Relaxed point defects in OsRuSi3 (Pbcn)

Each is one defect in a periodic cell, named by the atoms that it adds and removes. Nearby atoms may have rearranged, and its site needn't be the most stable one. Unless it was free, the lattice is the bulk crystal's, which may come from another functional.

One Ru vacancy (Os16Ru15Si48, charge +2), relaxed in r2SCAN:
79
Lattice="0 8.9355 -5.5682 0 8.9355 5.5682 11.1425 0 0" pbc="T T T"
Si 1.853 8.425 -5.129
Si 7.083 8.086 -4.989
Os 2.7 10.613 -4.257
Ru 5.571 9.648 -4.177
Os 8.442 10.613 -4.097
Si 4.06 8.085 -3.366
Si 9.289 8.426 -3.226
Si 4.748 11.584 -3.101
Si 0.807 6.877 -2.887
Si 6.4 6.334 -2.463
Si 10.261 10.718 -2.473
Si 3.579 5.05 -2.332
Si 2.007 9.503 -2.297
Si 3.594 13.982 -2.313
Si 9.548 5.243 -2.191
Si 7.075 9.818 -2.211
Si 9.591 14.221 -2.233
Os 2.837 2.82 -1.463
Os 2.727 7.268 -1.451
Ru 11.112 8.6 -1.501
Os 2.818 11.772 -1.458
Ru 0.004 3.742 -1.36
Ru 5.569 4.134 -1.396
Ru 5.56 8.262 -1.393
Ru 11.139 12.677 -1.427
Ru 5.574 13.069 -1.389
Os 8.324 2.837 -1.329
Os 8.406 7.271 -1.319
Os 8.307 11.756 -1.324
Si 1.549 5.287 -0.553
Si 4.107 9.889 -0.585
Si 1.595 14.178 -0.596
Si 7.55 5.046 -0.474
Si 9.111 9.495 -0.489
Si 7.564 13.986 -0.454
Si 0.883 1.783 -0.314
Si 4.741 6.309 -0.34
Si 0.834 10.753 -0.344
Si 4.742 15.269 -0.324
Si 10.334 15.814 0.102
Si 6.394 2.647 0.314
Si 10.31 7.119 0.318
Si 6.395 11.582 0.306
Si 3.593 3.919 0.494
Si 2.036 8.39 0.525
Si 3.579 12.871 0.518
Si 9.699 3.54 0.61
Si 7.007 8.014 0.572
Si 9.731 12.423 0.572
Os 2.844 6.163 1.32
Os 2.734 10.632 1.32
Os 2.791 15.163 1.317
Ru 5.571 4.844 1.391
Ru 0 5.189 1.391
Ru 0 9.286 1.391
Ru 5.571 9.654 1.391
Ru 5.571 13.806 1.391
Ru 0 14.068 1.39
Os 8.298 6.163 1.462
Os 8.408 10.632 1.461
Os 8.351 15.163 1.466
Si 1.444 3.542 2.171
Si 4.135 8.014 2.209
Si 1.412 12.424 2.211
Si 7.549 3.919 2.286
Si 9.106 8.39 2.256
Si 7.564 12.871 2.264
Si 0.832 7.118 2.464
Si 4.748 11.581 2.477
Si 6.401 6.309 3.122
Si 10.309 10.752 3.127
Si 2.03 9.495 3.27
Si 7.036 9.889 3.367
Os 2.737 7.272 4.1
Os 8.415 7.268 4.232
Ru 5.582 8.262 4.174
Ru 0.031 8.599 4.282
Si 4.063 9.813 4.993
Si 9.134 9.502 5.079

One Ru vacancy (Os16Ru15Si48, charge -2), loosely relaxed in r2SCAN:
79
Lattice="0 8.9355 -5.5682 0 8.9355 5.5682 11.1425 0 0" pbc="T T T"
Si 1.998 8.374 -5.078
Ru 0.003 9.27 -4.177
Ru 5.574 9.609 -4.177
Os 2.722 10.626 -4.237
Os 8.426 10.626 -4.115
Si 4.073 8.021 -3.344
Si 9.15 8.374 -3.275
Si 0.835 7.108 -3.108
Si 4.739 11.575 -3.13
Si 6.378 6.284 -2.487
Si 10.335 10.798 -2.493
Si 1.983 9.494 -2.295
Si 3.629 13.961 -2.252
Si 3.473 4.999 -2.206
Si 9.689 5.391 -2.217
Si 7.061 9.8 -2.225
Os 2.85 2.729 -1.468
Os 2.849 11.714 -1.452
Ru 11.127 3.783 -1.371
Ru 5.547 4.095 -1.396
Os 2.709 7.253 -1.43
Ru 5.564 8.214 -1.393
Ru 11.125 8.615 -1.404
Ru 0.021 12.719 -1.414
Ru 5.601 13.03 -1.389
Os 8.298 2.777 -1.333
Os 8.392 7.236 -1.337
Os 8.298 11.665 -1.317
Si 4.098 9.824 -0.579
Si 7.675 13.935 -0.578
Si 1.461 14.324 -0.568
Si 7.519 5.025 -0.534
Si 9.153 9.468 -0.499
Si 1.027 5.692 -0.365
Si 0.813 1.863 -0.292
Si 4.723 6.263 -0.325
Si 0.821 10.751 -0.335
Si 4.769 15.219 -0.298
Si 6.409 2.639 0.345
Si 10.35 7.031 0.339
Si 6.407 11.557 0.331
Si 10.313 16.044 0.323
Si 9.566 3.81 0.525
Si 3.526 3.91 0.458
Si 2.017 8.359 0.527
Si 9.644 12.514 0.546
Si 3.568 12.826 0.506
Si 7.064 8.01 0.575
Si 7.075 16.956 0.559
Os 2.735 10.59 1.324
Os 2.834 15.046 1.347
Ru 5.574 4.792 1.392
Os 2.791 6.082 1.355
Os 8.356 6.081 1.429
Ru 0.003 9.24 1.392
Ru 5.574 9.606 1.392
Ru 5.574 13.731 1.392
Ru 0.003 14.092 1.391
Os 8.314 15.047 1.437
Os 8.413 10.59 1.46
Si 4.082 8.012 2.208
Si 1.505 12.515 2.237
Si 1.581 3.809 2.258
Si 7.622 3.909 2.326
Si 9.13 8.359 2.257
Si 7.581 12.826 2.277
Si 0.798 7.03 2.446
Si 4.742 11.556 2.453
Si 10.12 5.691 3.148
Si 6.424 6.263 3.109
Si 10.327 10.751 3.119
Si 1.995 9.468 3.283
Si 7.051 9.822 3.363
Os 2.756 7.236 4.12
Os 8.438 7.253 4.213
Ru 5.583 8.214 4.176
Ru 0.022 8.615 4.188
Si 4.086 9.8 5.009
Si 9.165 9.494 5.079

One Ru vacancy (Os16Ru15Si48, charge -4), loosely relaxed in r2SCAN:
79
Lattice="0 8.9355 -5.5682 0 8.9355 5.5682 11.1425 0 0" pbc="T T T"
Si 1.989 8.372 -5.096
Si 7.077 8.033 -4.998
Os 2.694 10.617 -4.258
Ru 0.003 9.277 -4.176
Ru 5.574 9.622 -4.176
Os 8.454 10.618 -4.095
Si 4.069 8.034 -3.354
Si 9.159 8.372 -3.257
Si 0.838 7.118 -3.107
Si 4.701 11.592 -3.143
Si 6.397 6.271 -2.449
Si 10.323 10.774 -2.425
Si 1.976 9.508 -2.293
Si 3.542 13.922 -2.293
Si 3.494 5.008 -2.214
Si 9.695 5.38 -2.208
Si 7.055 9.82 -2.22
Os 2.871 2.736 -1.489
Ru 0.029 3.77 -1.481
Os 2.826 11.719 -1.469
Ru 5.579 4.113 -1.396
Os 2.72 7.266 -1.449
Ru 5.568 8.223 -1.393
Ru 11.121 8.616 -1.398
Ru 5.569 13.048 -1.388
Os 8.321 2.783 -1.315
Os 8.403 7.234 -1.322
Os 8.278 11.674 -1.297
Ru 11.118 12.705 -1.304
Si 4.092 9.843 -0.598
Si 7.654 13.944 -0.57
Si 1.457 14.311 -0.577
Si 7.607 4.986 -0.492
Si 9.146 9.459 -0.474
Si 0.825 1.839 -0.36
Si 1.026 5.681 -0.376
Si 4.729 6.258 -0.331
Si 0.818 10.751 -0.31
Si 4.752 15.207 -0.335
Si 6.399 11.575 0.329
Si 10.31 16.052 0.322
Si 6.447 2.655 0.358
Si 10.353 7.015 0.372
Si 3.469 3.918 0.484
Si 2.028 8.364 0.517
Si 3.582 12.833 0.476
Si 7.048 8.005 0.583
Si 9.612 12.548 0.584
Si 9.973 3.673 0.654
Os 2.814 6.115 1.324
Os 2.74 10.599 1.311
Os 2.841 15.053 1.333
Ru 5.574 4.781 1.392
Ru 0.003 9.215 1.392
Ru 5.574 9.624 1.392
Ru 5.574 13.743 1.392
Ru 0.003 14.119 1.391
Os 8.333 6.116 1.459
Os 8.408 10.6 1.472
Os 8.307 15.053 1.451
Si 1.177 3.674 2.129
Si 4.097 8.007 2.2
Si 1.538 12.549 2.201
Si 7.679 3.918 2.299
Si 9.119 8.364 2.267
Si 7.567 12.834 2.308
Si 0.794 7.014 2.414
Si 4.749 11.575 2.455
Si 6.418 6.257 3.114
Si 10.33 10.751 3.094
Si 10.119 5.678 3.159
Si 2.001 9.459 3.258
Si 7.057 9.841 3.381
Os 2.744 7.233 4.106
Os 8.427 7.266 4.233
Ru 5.58 8.222 4.176
Ru 0.026 8.616 4.182
Si 4.093 9.819 5.004
Si 9.172 9.508 5.077

One Ru vacancy (Os16Ru15Si48, charge -1, atomic moments summing to 0.8 μB), loosely relaxed in r2SCAN:
79
Lattice="0 8.9355 -5.5682 0 8.9355 5.5682 11.1425 0 0" pbc="T T T"
Si 2.003 8.372 -5.078
Ru 0.003 9.262 -4.176
Ru 5.574 9.61 -4.176
Os 2.72 10.626 -4.238
Os 8.428 10.625 -4.115
Si 4.081 8.016 -3.345
Si 9.145 8.372 -3.276
Si 0.834 7.103 -3.112
Si 4.739 11.575 -3.129
Si 6.381 6.286 -2.486
Si 10.335 10.804 -2.505
Si 1.992 9.493 -2.291
Si 3.632 13.962 -2.255
Si 3.482 5 -2.211
Si 9.676 5.38 -2.217
Si 7.061 9.804 -2.223
Os 2.844 2.729 -1.468
Os 2.845 11.717 -1.454
Ru 11.127 3.786 -1.36
Ru 5.547 4.094 -1.395
Os 2.716 7.252 -1.429
Ru 5.565 8.218 -1.394
Ru 11.141 8.583 -1.394
Ru 0.021 12.721 -1.425
Ru 5.601 13.029 -1.39
Os 8.303 2.781 -1.331
Os 8.395 7.237 -1.333
Os 8.304 11.665 -1.317
Si 4.11 9.84 -0.579
Si 7.665 13.936 -0.573
Si 1.474 14.313 -0.568
Si 7.517 5.026 -0.53
Si 9.16 9.469 -0.498
Si 1.085 5.675 -0.39
Si 0.813 1.868 -0.28
Si 4.733 6.267 -0.328
Si 0.82 10.755 -0.332
Si 4.767 15.222 -0.299
Si 6.409 2.639 0.345
Si 6.408 11.559 0.331
Si 10.314 16.038 0.327
Si 10.332 7.026 0.366
Si 9.562 3.807 0.536
Si 3.534 3.907 0.456
Si 2.031 8.37 0.526
Si 9.638 12.522 0.547
Si 3.572 12.827 0.504
Si 7.057 8.011 0.574
Si 7.066 16.952 0.56
Os 2.733 10.596 1.323
Os 2.834 15.048 1.345
Ru 5.574 4.794 1.392
Os 2.801 6.084 1.351
Os 8.347 6.084 1.432
Ru 0.003 9.241 1.392
Ru 5.574 9.611 1.392
Ru 5.574 13.734 1.392
Ru 0.003 14.091 1.392
Os 8.313 15.048 1.438
Os 8.415 10.596 1.461
Si 1.586 3.807 2.247
Si 4.09 8.012 2.209
Si 1.51 12.522 2.237
Si 7.614 3.907 2.328
Si 9.116 8.369 2.258
Si 7.576 12.827 2.28
Si 0.816 7.026 2.418
Si 4.74 11.558 2.454
Si 6.414 6.267 3.112
Si 10.328 10.755 3.116
Si 10.062 5.675 3.173
Si 1.988 9.469 3.281
Si 7.039 9.838 3.362
Os 2.753 7.236 4.117
Os 8.431 7.252 4.213
Ru 5.582 8.218 4.178
Ru 0.007 8.583 4.178
Si 4.087 9.804 5.007
Si 9.157 9.493 5.075

One Ru vacancy (Os16Ru15Si48, charge -3, atomic moments summing to 0.8 μB), loosely relaxed in r2SCAN:
79
Lattice="0 8.9355 -5.5682 0 8.9355 5.5682 11.1425 0 0" pbc="T T T"
Si 1.992 8.372 -5.088
Si 7.084 8.034 -5.005
Ru 0.002 9.273 -4.176
Ru 5.574 9.613 -4.177
Os 2.718 10.616 -4.247
Os 8.429 10.616 -4.106
Si 4.064 8.034 -3.348
Si 9.155 8.372 -3.265
Si 0.837 7.112 -3.107
Si 4.726 11.579 -3.131
Si 6.385 6.279 -2.474
Si 10.331 10.8 -2.478
Si 1.976 9.5 -2.295
Si 3.594 13.943 -2.265
Si 3.477 5.001 -2.211
Si 9.702 5.399 -2.213
Si 7.062 9.8 -2.221
Os 2.859 2.731 -1.477
Os 2.842 11.714 -1.46
Ru 0.008 3.78 -1.42
Ru 5.557 4.103 -1.395
Os 2.714 7.257 -1.437
Ru 5.564 8.216 -1.392
Ru 11.122 8.613 -1.401
Ru 11.14 12.716 -1.364
Ru 5.591 13.038 -1.389
Os 8.306 2.778 -1.324
Os 8.395 7.236 -1.331
Os 8.29 11.667 -1.307
Si 4.101 9.835 -0.586
Si 7.671 13.937 -0.574
Si 1.447 14.333 -0.571
Si 7.555 5.007 -0.521
Si 9.152 9.466 -0.489
Si 1.029 5.686 -0.369
Si 0.816 1.864 -0.306
Si 4.724 6.258 -0.33
Si 0.817 10.749 -0.33
Si 4.763 15.215 -0.31
Si 6.421 2.643 0.347
Si 6.405 11.564 0.332
Si 10.311 16.047 0.322
Si 10.353 7.023 0.359
Si 3.514 3.909 0.463
Si 2.024 8.36 0.522
Si 3.569 12.83 0.495
Si 9.679 3.778 0.566
Si 7.055 8.002 0.579
Si 9.638 12.519 0.563
Os 2.801 6.089 1.343
Os 2.737 10.592 1.317
Os 2.836 15.05 1.341
Ru 5.574 4.787 1.392
Os 8.347 6.089 1.44
Ru 0.003 9.228 1.392
Ru 5.574 9.611 1.392
Ru 5.574 13.733 1.392
Ru 0.003 14.103 1.392
Os 8.311 15.05 1.443
Os 8.411 10.592 1.467
Si 1.469 3.778 2.217
Si 4.092 8.004 2.204
Si 1.51 12.519 2.221
Si 7.634 3.909 2.32
Si 9.124 8.36 2.261
Si 7.579 12.83 2.289
Si 0.795 7.024 2.425
Si 4.743 11.564 2.452
Si 6.424 6.258 3.114
Si 10.33 10.749 3.114
Si 10.12 5.686 3.152
Si 1.995 9.466 3.273
Si 7.048 9.833 3.37
Os 2.753 7.236 4.114
Os 8.434 7.258 4.221
Ru 5.583 8.216 4.176
Ru 0.026 8.612 4.185
Si 4.085 9.8 5.005
Si 9.172 9.5 5.079

One Os vacancy (Os15Ru16Si48, charge +2), relaxed in r2SCAN:
79
Lattice="0 8.9355 -5.5682 0 8.9355 5.5682 11.1425 0 0" pbc="T T T"
Si 1.905 8.228 -5.076
Ru 5.569 9.589 -4.186
Ru 0.129 9.339 -4.145
Os 8.445 10.604 -4.107
Si 4.269 7.838 -3.408
Si 9.202 8.379 -3.281
Si 1.452 12.52 -3.272
Si 0.819 7.066 -3.063
Si 4.729 11.472 -3.037
Si 10.344 10.788 -2.465
Si 6.419 6.284 -2.443
Si 1.914 9.589 -2.423
Si 3.557 5.044 -2.253
Si 3.599 13.963 -2.341
Si 9.654 5.361 -2.205
Si 7.103 9.808 -2.205
Si 9.606 14.245 -2.199
Os 2.754 7.343 -1.505
Os 2.832 11.725 -1.531
Os 2.839 2.783 -1.413
Ru 0.013 3.803 -1.392
Ru 5.556 4.124 -1.381
Ru 5.586 8.234 -1.399
Ru 0.004 8.576 -1.384
Ru 11.138 12.719 -1.362
Ru 5.561 13.039 -1.388
Os 8.305 2.8 -1.325
Os 8.416 7.268 -1.324
Os 8.324 11.737 -1.323
Si 1.401 5.51 -0.6
Si 3.987 9.728 -0.623
Si 1.484 14.309 -0.59
Si 4.127 0.945 -0.501
Si 7.573 5.025 -0.497
Si 9.16 9.506 -0.488
Si 7.553 13.962 -0.482
Si 0.828 1.842 -0.354
Si 4.755 15.21 -0.367
Si 4.755 6.332 -0.29
Si 0.824 10.775 -0.299
Si 6.388 2.622 0.338
Si 10.3 7.118 0.344
Si 6.393 11.56 0.303
Si 10.319 15.993 0.279
Si 3.564 4.019 0.406
Si 1.967 8.397 0.477
Si 3.603 12.815 0.469
Si 9.646 3.584 0.572
Si 7.08 8.073 0.576
Si 9.655 12.508 0.602
Si 7.059 16.947 0.564
Os 2.834 6.2 1.306
Os 2.743 10.603 1.317
Os 2.833 15.024 1.32
Ru 5.54 4.784 1.409
Ru 0.013 5.146 1.385
Ru 11.128 9.288 1.404
Ru 5.572 9.645 1.379
Ru 5.577 13.777 1.393
Ru 0.006 14.096 1.397
Os 8.306 6.128 1.458
Os 8.401 10.614 1.464
Os 8.325 15.083 1.462
Si 4.039 8.127 2.2
Si 1.525 12.533 2.208
Si 7.548 3.887 2.293
Si 9.13 8.384 2.302
Si 7.57 12.843 2.279
Si 0.818 7.117 2.455
Si 4.75 11.576 2.455
Si 6.394 6.312 3.087
Si 10.321 10.789 3.11
Si 2.007 9.514 3.31
Si 7.015 9.863 3.358
Os 2.753 7.279 4.115
Os 8.407 7.244 4.241
Ru 5.566 8.241 4.168
Ru -0.001 8.58 4.194
Si 9.114 9.491 5.044

One Os vacancy (Os15Ru16Si48, charge -2), relaxed in r2SCAN:
79
Lattice="0 8.9355 -5.5682 0 8.9355 5.5682 11.1425 0 0" pbc="T T T"
Si 2.12 8.431 -5.103
Ru 0.122 9.343 -4.144
Ru 5.647 9.612 -4.144
Os 8.467 10.631 -4.101
Si 4.258 7.916 -3.413
Si 9.191 8.392 -3.3
Si 0.864 7.155 -3.162
Si 4.649 11.482 -3.064
Si 6.428 6.28 -2.45
Si 10.342 10.797 -2.478
Si 1.913 9.628 -2.412
Si 3.556 5.031 -2.29
Si 3.57 13.944 -2.346
Si 9.706 5.411 -2.211
Si 7.103 9.821 -2.197
Si 9.657 14.276 -2.216
Os 2.859 2.806 -1.481
Os 2.761 7.347 -1.518
Ru 0.017 3.804 -1.4
Ru 5.594 4.129 -1.427
Ru 5.594 8.227 -1.389
Ru 0.003 8.583 -1.393
Os 2.819 11.742 -1.439
Ru 0.001 12.698 -1.374
Ru 5.562 13.043 -1.402
Os 8.318 2.794 -1.32
Os 8.423 7.278 -1.329
Os 8.313 11.736 -1.322
Si 1.44 5.483 -0.601
Si 3.991 9.739 -0.615
Si 1.566 14.208 -0.593
Si 7.582 5.024 -0.509
Si 9.165 9.51 -0.482
Si 7.557 13.965 -0.503
Si 4.731 15.221 -0.372
Si 3.907 0.843 -0.269
Si 0.899 1.885 -0.308
Si 4.723 6.27 -0.34
Si 0.816 10.763 -0.305
Si 6.364 2.631 0.328
Si 10.308 7.117 0.344
Si 6.394 11.575 0.316
Si 10.353 16.037 0.29
Si 1.97 8.387 0.477
Si 3.596 12.833 0.516
Si 9.646 3.615 0.578
Si 3.313 3.826 0.586
Si 7.041 8.038 0.574
Si 9.657 12.54 0.581
Si 7.016 16.896 0.556
Os 2.821 6.195 1.276
Os 2.736 10.595 1.319
Os 2.864 15.091 1.308
Ru 5.471 4.761 1.381
Ru 0.001 5.184 1.397
Ru 11.121 9.286 1.393
Ru 5.571 9.641 1.382
Ru 5.593 13.776 1.367
Ru 0.027 14.117 1.388
Os 8.276 6.135 1.456
Os 8.41 10.629 1.469
Os 8.338 15.072 1.452
Si 1.563 3.493 2.155
Si 4.056 8.08 2.221
Si 1.484 12.493 2.206
Si 7.504 3.896 2.292
Si 9.123 8.389 2.292
Si 7.569 12.849 2.297
Si 0.819 7.108 2.478
Si 4.75 11.543 2.489
Si 6.363 6.304 3.081
Si 10.332 10.765 3.142
Si 2.048 9.501 3.321
Si 7.019 9.858 3.366
Os 2.715 7.186 4.068
Os 8.408 7.249 4.236
Ru 5.551 8.247 4.18
Ru 0.008 8.608 4.185
Si 9.123 9.488 5.068

One Os vacancy (Os15Ru16Si48, charge -4), relaxed in r2SCAN:
79
Lattice="0 8.9355 -5.5682 0 8.9355 5.5682 11.1425 0 0" pbc="T T T"
Si 2.139 8.509 -5.04
Ru 0.05 9.338 -4.206
Ru 5.646 9.643 -4.157
Os 8.461 10.637 -4.101
Si 3.877 8.311 -3.345
Si 9.174 8.387 -3.295
Si 0.864 7.127 -3.133
Si 4.655 11.509 -3.073
Si 2.016 9.606 -2.567
Si 6.392 6.314 -2.477
Si 10.353 10.784 -2.486
Si 3.595 5.034 -2.299
Si 3.561 13.957 -2.294
Si 9.685 5.37 -2.208
Si 7.069 9.833 -2.212
Si 9.677 14.293 -2.212
Os 2.855 2.823 -1.502
Os 2.75 7.189 -1.454
Ru 0.014 3.768 -1.402
Ru 5.607 4.109 -1.427
Ru 5.593 8.234 -1.382
Ru 0.037 8.598 -1.421
Os 2.828 11.748 -1.428
Ru 0.005 12.697 -1.374
Ru 5.567 13.05 -1.399
Os 8.328 2.789 -1.325
Os 8.435 7.265 -1.327
Os 8.314 11.726 -1.323
Si 1.509 5.361 -0.585
Si 4.035 9.785 -0.592
Si 1.548 14.236 -0.564
Si 7.571 5.03 -0.51
Si 9.18 9.496 -0.495
Si 7.566 13.956 -0.501
Si 0.847 10.727 -0.361
Si 3.911 0.855 -0.322
Si 0.92 1.853 -0.313
Si 4.731 6.272 -0.336
Si 4.717 15.262 -0.299
Si 6.372 2.632 0.326
Si 10.334 7.107 0.321
Si 6.401 11.573 0.318
Si 10.346 16.056 0.314
Si 1.983 8.364 0.447
Si 3.576 12.856 0.524
Si 9.648 3.61 0.576
Si 3.343 3.815 0.582
Si 7.048 8.038 0.566
Si 9.683 12.5 0.575
Si 6.994 16.891 0.577
Os 2.831 6.168 1.324
Os 2.735 10.595 1.316
Os 2.845 15.104 1.328
Ru 5.494 4.771 1.381
Ru 0.011 5.167 1.397
Ru 11.134 9.278 1.366
Ru 5.573 9.635 1.391
Ru 5.592 13.761 1.372
Ru 0.01 14.111 1.389
Os 8.287 6.133 1.459
Os 8.416 10.611 1.464
Os 8.328 15.062 1.456
Si 1.59 3.473 2.156
Si 4.054 8.069 2.232
Si 1.487 12.502 2.194
Si 7.519 3.896 2.29
Si 9.148 8.376 2.295
Si 7.569 12.842 2.298
Si 0.834 7.098 2.467
Si 4.751 11.55 2.477
Si 6.36 6.293 3.101
Si 10.335 10.741 3.131
Si 2.036 9.5 3.308
Si 7.034 9.843 3.37
Os 2.707 7.21 4.1
Ru 11.128 8.591 4.147
Os 8.401 7.248 4.241
Ru 5.549 8.244 4.18
Si 9.134 9.484 5.079

One Os vacancy (Os15Ru16Si48, charge +1, atomic moments summing to 0.8 μB), loosely relaxed in r2SCAN:
79
Lattice="0 8.9355 -5.5682 0 8.9355 5.5682 11.1425 0 0" pbc="T T T"
Ru 5.577 9.605 -4.183
Ru 0.198 9.456 -4.116
Os 8.455 10.616 -4.103
Si 4.26 7.869 -3.41
Si 1.248 12.044 -3.418
Si 9.243 8.393 -3.296
Si 4.662 11.493 -3.064
Si 0.827 7.069 -3.042
Si 6.424 6.297 -2.451
Si 1.957 9.584 -2.373
Si 10.29 10.763 -2.39
Si 3.557 13.936 -2.374
Si 3.564 5.047 -2.251
Si 9.653 5.358 -2.213
Si 7.106 9.811 -2.21
Si 9.65 14.272 -2.215
Os 2.759 7.348 -1.499
Os 2.804 11.747 -1.483
Os 2.865 2.815 -1.428
Ru 0.029 3.819 -1.399
Ru 5.594 4.13 -1.417
Ru 5.588 8.24 -1.396
Ru 0.004 8.592 -1.38
Ru 0 12.706 -1.366
Ru 5.552 13.051 -1.401
Os 8.326 2.814 -1.323
Os 8.425 7.277 -1.328
Os 8.311 11.743 -1.322
Si 1.431 5.505 -0.571
Si 4.014 9.776 -0.614
Si 1.624 14.169 -0.615
Si 4.212 1.046 -0.515
Si 7.58 5.037 -0.51
Si 9.14 9.49 -0.462
Si 7.552 13.974 -0.492
Si 0.866 1.871 -0.378
Si 4.749 15.214 -0.397
Si 4.742 6.295 -0.318
Si 0.821 10.776 -0.275
Si 10.328 15.943 0.207
Si 6.389 2.655 0.349
Si 6.4 11.577 0.298
Si 10.316 7.102 0.353
Si 1.813 17.105 0.447
Si 1.978 8.413 0.488
Si 3.621 12.825 0.492
Si 9.637 3.62 0.586
Si 3.293 3.92 0.621
Si 7.027 8.021 0.569
Si 9.673 12.521 0.587
Si 7.045 16.94 0.562
Os 2.849 6.245 1.3
Os 2.749 10.615 1.332
Os 2.845 15.05 1.321
Ru 5.487 4.762 1.387
Ru 0.033 5.141 1.406
Ru 11.127 9.285 1.418
Ru 5.584 9.657 1.377
Ru 5.595 13.8 1.368
Ru 0.017 14.114 1.391
Os 8.294 6.128 1.455
Os 8.414 10.641 1.466
Os 8.342 15.105 1.452
Si 4.054 8.135 2.207
Si 1.517 12.531 2.21
Si 7.514 3.904 2.304
Si 9.109 8.394 2.278
Si 7.567 12.86 2.286
Si 0.835 7.108 2.467
Si 4.767 11.587 2.457
Si 6.377 6.304 3.071
Si 10.332 10.8 3.115
Si 2.065 9.52 3.342
Si 7.025 9.887 3.355
Os 2.756 7.267 4.108
Os 8.412 7.256 4.229
Ru 5.578 8.261 4.164
Ru 0.017 8.599 4.213
Si 9.118 9.503 5.047

One Os vacancy (Os15Ru16Si48, charge -1, atomic moments summing to 0.8 μB), loosely relaxed in r2SCAN:
79
Lattice="0 8.9355 -5.5682 0 8.9355 5.5682 11.1425 0 0" pbc="T T T"
Si 2.074 8.394 -5.082
Ru 5.601 9.606 -4.164
Ru 0.137 9.348 -4.143
Os 8.455 10.625 -4.103
Si 4.269 7.879 -3.397
Si 9.195 8.395 -3.295
Si 0.856 7.135 -3.138
Si 4.646 11.492 -3.063
Si 10.34 10.797 -2.474
Si 6.429 6.278 -2.443
Si 1.927 9.618 -2.399
Si 3.55 5.029 -2.28
Si 3.572 13.944 -2.339
Si 9.704 5.41 -2.208
Si 7.094 9.823 -2.205
Si 9.653 14.273 -2.213
Os 2.858 2.797 -1.484
Os 2.759 7.342 -1.506
Ru 0.018 3.805 -1.395
Ru 5.59 4.128 -1.423
Ru 5.59 8.229 -1.391
Ru 0.004 8.584 -1.392
Os 2.819 11.746 -1.441
Ru 0.004 12.703 -1.374
Ru 5.563 13.045 -1.399
Os 8.315 2.793 -1.318
Os 8.423 7.276 -1.329
Os 8.314 11.736 -1.326
Si 1.427 5.494 -0.592
Si 3.996 9.746 -0.616
Si 1.572 14.213 -0.59
Si 7.581 5.023 -0.506
Si 9.162 9.51 -0.484
Si 7.56 13.967 -0.501
Si 3.962 0.855 -0.38
Si 4.746 15.214 -0.372
Si 0.895 1.886 -0.312
Si 4.724 6.272 -0.334
Si 0.815 10.766 -0.304
Si 6.362 2.631 0.329
Si 10.308 7.117 0.347
Si 6.397 11.574 0.313
Si 10.348 16.022 0.282
Si 1.969 8.389 0.48
Si 3.6 12.833 0.515
Si 9.643 3.616 0.58
Si 3.329 3.833 0.572
Si 7.044 8.037 0.573
Si 9.658 12.538 0.579
Si 7.017 16.904 0.558
Os 2.82 6.192 1.296
Os 2.739 10.596 1.316
Os 2.861 15.084 1.314
Ru 5.474 4.764 1.385
Ru 0.004 5.182 1.403
Ru 11.123 9.287 1.398
Ru 5.575 9.641 1.38
Ru 5.596 13.78 1.371
Ru 0.024 14.114 1.39
Os 8.281 6.134 1.457
Os 8.411 10.629 1.467
Os 8.338 15.079 1.454
Si 1.553 3.484 2.153
Si 4.054 8.091 2.205
Si 1.481 12.489 2.203
Si 7.506 3.898 2.293
Si 9.122 8.389 2.291
Si 7.574 12.85 2.296
Si 0.821 7.108 2.485
Si 4.754 11.552 2.478
Si 6.371 6.3 3.075
Si 10.328 10.771 3.139
Si 2.021 9.512 3.305
Si 7.021 9.861 3.361
Os 2.739 7.235 4.093
Os 8.408 7.25 4.236
Ru 5.556 8.243 4.173
Ru 0.007 8.604 4.192
Si 9.119 9.49 5.062

One Os vacancy (Os15Ru16Si48, charge -3, atomic moments summing to 0.8 μB), loosely relaxed in r2SCAN:
79
Lattice="0 8.9355 -5.5682 0 8.9355 5.5682 11.1425 0 0" pbc="T T T"
Si 2.07 8.447 -5.152
Ru 0.09 9.327 -4.166
Ru 5.645 9.602 -4.157
Os 8.452 10.629 -4.101
Si 4.228 7.933 -3.434
Si 9.163 8.384 -3.308
Si 0.863 7.154 -3.189
Si 4.578 11.509 -3.176
Si 6.42 6.271 -2.464
Si 10.331 10.792 -2.488
Si 1.897 9.614 -2.43
Si 3.543 5.015 -2.303
Si 3.601 13.96 -2.331
Si 9.73 5.417 -2.209
Si 7.057 9.855 -2.203
Os 2.854 2.791 -1.471
Os 2.754 7.335 -1.527
Os 2.797 11.732 -1.46
Ru 0.02 3.791 -1.374
Ru 5.58 4.115 -1.43
Ru 5.586 8.225 -1.406
Ru 11.138 8.572 -1.41
Ru 11.137 12.694 -1.385
Ru 5.555 13.023 -1.417
Os 8.318 2.768 -1.316
Os 8.42 7.258 -1.338
Os 8.304 11.717 -1.317
Si 1.414 5.5 -0.622
Si 4.006 9.755 -0.633
Si 1.556 14.201 -0.594
Si 7.565 5.017 -0.511
Si 9.154 9.496 -0.491
Si 7.549 13.952 -0.518
Si 4.731 15.214 -0.367
Si 3.898 0.815 -0.281
Si 4.724 6.281 -0.345
Si 0.809 10.751 -0.323
Si 1.082 2.319 0.214
Si 6.386 2.618 0.316
Si 10.302 7.125 0.329
Si 6.395 11.561 0.32
Si 10.34 16.025 0.299
Si 3.511 3.815 0.53
Si 1.973 8.372 0.461
Si 3.585 12.814 0.509
Si 9.59 3.65 0.573
Si 7.031 8.009 0.568
Si 9.649 12.528 0.582
Si 7.013 16.889 0.555
Os 2.812 6.136 1.27
Os 2.74 10.565 1.322
Os 2.86 15.083 1.298
Ru 5.556 4.831 1.362
Ru 11.131 5.202 1.376
Os 8.302 6.131 1.449
Ru 11.128 9.279 1.371
Ru 5.57 9.624 1.378
Ru 5.588 13.751 1.361
Ru 0.025 14.094 1.389
Os 8.332 15.047 1.446
Os 8.418 10.612 1.473
Si 1.622 3.653 2.168
Si 3.965 8.156 2.23
Si 1.449 12.439 2.223
Si 7.519 3.894 2.303
Si 9.147 8.374 2.296
Si 7.575 12.826 2.3
Si 0.819 7.098 2.455
Si 4.755 11.519 2.491
Si 6.364 6.32 3.074
Si 10.375 10.715 3.203
Si 9.692 5.384 3.356
Si 1.958 9.552 3.379
Si 7.083 9.773 3.367
Os 2.706 7.168 4.06
Ru 11.13 8.52 4.133
Os 8.384 7.245 4.234
Ru 5.537 8.236 4.178
Si 9.189 9.48 5.098
